Relaxed structures: Immm LiC(101) on I4/mmm Rb2HgO2(101)

2 cells of LiC(101) on 1 of Rb2HgO2(101), with [1-1-1] along [010]; the film is strained by +2.3% and −4.1% in the plane and +0.5% along its normal. The learned potential PET-MAD placed the film on the substrate, for up to three pairs of terminations. DFT then relaxed up to 6 Å on each side of the interface, with the rest of the substrate held and the rest of the film rigid, and the same atoms of each slab alone.

The interface (28 C, 5 Hg, 28 Li, 10 O and 10 Rb atoms), relaxed in r2SCAN+rVV10:
81
Lattice="4.0872 0 0 -2.0436 7.4183 0 0 0 53.76" pbc="T T F"
Rb -0.005 0.159 7.399
O 0.002 2.613 8.329
Hg 0 4.538 8.607
O -0.007 6.493 8.964
Rb 2.042 1.712 10.023
Rb 2.042 6.256 11.245
O -0.003 1.475 12.098
Hg 0 3.378 12.593
O 0 5.285 13.139
Rb 2.044 0.521 13.9
Rb 2.044 5.109 15.215
O 0 0.345 15.975
Hg 0 2.252 16.522
O 0 4.159 17.068
Rb 0 6.813 17.829
Rb 2.044 3.983 19.144
O 2.044 6.637 19.904
Hg 0 1.126 20.451
O 0.019 3.01 21.004
Rb -0.024 5.685 21.739
Rb 2.089 2.785 23.094
O 1.936 5.536 23.813
Hg -2.024 7.417 24.399
O 0.183 1.881 24.941
Rb -0.134 4.528 25.419
Li 0.551 1.808 26.803
Li 1.642 5.695 27.815
C 2.63 2.673 27.857
C 1.843 3.643 27.886
C -1.151 7.325 27.901
C -0.331 6.385 27.973
Li 3.053 0.754 28.595
Li -0.107 4.256 28.687
Li 2.118 3.037 30.15
Li -0.87 6.786 30.2
C 3.302 0.106 30.888
C 2.481 1.048 30.918
C 0.204 3.802 30.902
C -0.618 4.743 30.918
Li 0.534 1.795 31.646
Li 1.547 5.507 31.637
Li 2.738 0.485 33.179
Li -0.328 4.194 33.179
C 0.793 1.231 33.895
C -0.024 2.179 33.913
C 1.815 4.94 33.895
C 0.998 5.888 33.913
Li 2.116 2.922 34.626
Li -0.949 6.632 34.626
Li 0.24 1.639 36.165
Li 1.262 5.348 36.165
C 2.383 2.385 36.882
C 1.566 3.333 36.899
C -0.683 6.094 36.882
C -1.499 7.042 36.899
Li 2.684 0.367 37.613
Li -0.381 4.077 37.613
Li 1.83 2.793 39.152
Li -1.235 6.503 39.152
C 2.134 0.778 39.886
C -0.115 3.539 39.868
C -0.931 4.487 39.886
C 0.907 7.248 39.868
Li 0.187 1.522 40.599
Li 1.209 5.231 40.599
Li 2.392 0.238 42.125
Li -0.674 3.948 42.125
C 0.455 0.99 42.838
C 1.477 4.699 42.838
C -0.37 1.924 42.861
C 0.652 5.633 42.861
Li 1.778 2.676 43.59
Li -1.288 6.386 43.59
Li -0.103 1.384 45.115
Li 0.918 5.093 45.115
C 2.01 2.119 45.837
C -1.055 5.828 45.837
C 1.192 3.061 45.859
C 2.214 6.77 45.859
Li 2.271 0.075 46.396
Li -0.795 3.784 46.396

The slab of I4/mmm Rb2HgO2(101) alone (5 Hg, 10 O and 10 Rb atoms), relaxed in r2SCAN+rVV10:
25
Lattice="4.0872 0 0 -2.0436 7.4183 0 0 0 32" pbc="T T F"
Rb -0.005 0.159 6.872
O 0.002 2.613 7.802
Hg 0 4.538 8.08
O -0.007 6.493 8.437
Rb 2.042 1.712 9.496
Rb 2.042 6.256 10.719
O -0.003 1.475 11.571
Hg 0 3.378 12.066
O 0 5.285 12.613
Rb 2.044 0.521 13.373
Rb 2.044 5.109 14.688
O 0 0.345 15.448
Hg 0 2.252 15.995
O 0 4.159 16.542
Rb 0 6.813 17.302
Rb 2.044 3.983 18.617
O 2.044 6.637 19.378
Hg 0 1.126 19.924
O -0.001 3.026 20.423
Rb 0 5.666 21.276
Rb 2.043 2.772 22.485
O 2.047 5.407 23.541
Hg 2.045 7.365 23.885
O -0.002 1.87 24.176
Rb 0.004 4.323 25.067

The strained slab of Immm LiC(101) alone (28 C and 28 Li atoms), relaxed in r2SCAN+rVV10:
56
Lattice="4.0872 0 0 -2.0436 7.4183 0 0 0 33.6" pbc="T T F"
Li 0.62 1.939 7.28
Li 1.642 5.648 7.28
C 2.729 2.673 7.802
C 1.908 3.614 7.836
C -0.336 6.382 7.803
C -1.157 7.323 7.836
Li 3.012 0.653 8.562
Li -0.054 4.362 8.562
Li 2.154 3.063 10.097
Li -0.911 6.772 10.097
C 3.281 0.107 10.817
C 2.459 1.048 10.837
C 0.215 3.816 10.817
C -0.607 4.757 10.838
Li 0.522 1.803 11.559
Li 1.544 5.513 11.559
Li 2.719 0.5 13.091
Li -0.347 4.209 13.091
C 0.774 1.245 13.807
C -0.043 2.194 13.825
C 1.796 4.955 13.807
C 0.979 5.903 13.825
Li 2.097 2.937 14.538
Li -0.968 6.646 14.538
Li 0.221 1.654 16.078
Li 1.243 5.363 16.078
C 2.364 2.4 16.794
C 1.547 3.348 16.812
C -0.702 6.109 16.794
C -1.518 7.057 16.812
Li 2.665 0.382 17.525
Li -0.4 4.091 17.525
Li 1.811 2.808 19.064
Li -1.254 6.517 19.064
C 2.115 0.793 19.798
C -0.134 3.554 19.781
C -0.95 4.502 19.798
C 0.888 7.263 19.781
Li 0.168 1.536 20.512
Li 1.189 5.246 20.512
Li 2.372 0.253 22.038
Li -0.693 3.962 22.038
C 0.436 1.004 22.75
C -0.389 1.939 22.773
C 1.458 4.713 22.75
C 0.633 5.648 22.773
Li 1.759 2.691 23.502
Li -1.307 6.4 23.502
Li -0.122 1.399 25.027
Li 0.899 5.108 25.027
C 1.991 2.134 25.749
C -1.074 5.843 25.749
C 1.173 3.076 25.771
C 2.195 6.785 25.771
Li 2.252 0.09 26.308
Li -0.814 3.799 26.308
